Relaxed structures from a DFT study of the gas-phase oxidative addition NiCl2 + NH3 → NiH(NH2)Cl2

They can include metastable forms and fragments. Learned potentials proposed many of the starting structures.

A free molecule (2 Cl, 3 H, 1 N and 1 Ni atoms, singlet), relaxed in ωB97X-D3(BJ):
7
pbc="F F F"
Ni 0.45 -0.255 0.691
Cl 0.575 1.634 1.594
Cl 0.935 -2.161 -0.036
H 1.31 0.252 -0.29
N -1.071 0.019 -0.285
H -1.024 -0.5 -1.164
H -1.174 1.01 -0.509

A free molecule (2 Cl, 3 H, 1 N and 1 Ni atoms, triplet), relaxed in ωB97X-D3(BJ):
7
pbc="F F F"
Ni -0.847 0.216 -0.129
Cl -0.923 2.062 0.916
Cl -1.518 -1.566 -1.065
H -1.088 -0.443 1.092
N 1.079 -0.038 -0.25
H 1.771 0.624 0.105
H 1.527 -0.855 -0.669

The reactants' complex (2 Cl, 3 H, 1 N and 1 Ni atoms, triplet), relaxed in ωB97X-D3(BJ):
7
pbc="F F F"
Ni -0.964 0.574 -0.456
Cl -0.787 2.454 0.542
Cl -1.764 -0.965 -1.702
N 0.664 -0.392 0.308
H 0.873 -0.049 1.241
H 0.497 -1.394 0.34
H 1.48 -0.229 -0.274

A free molecule (2 Cl, 3 H, 1 N and 1 Ni atoms, singlet), relaxed in ωB97X-V:
7
pbc="F F F"
Ni 0.45 -0.253 0.686
Cl 0.58 1.63 1.595
Cl 0.938 -2.158 -0.036
H 1.308 0.253 -0.295
N -1.07 0.02 -0.281
H -1.032 -0.503 -1.159
H -1.175 1.011 -0.509
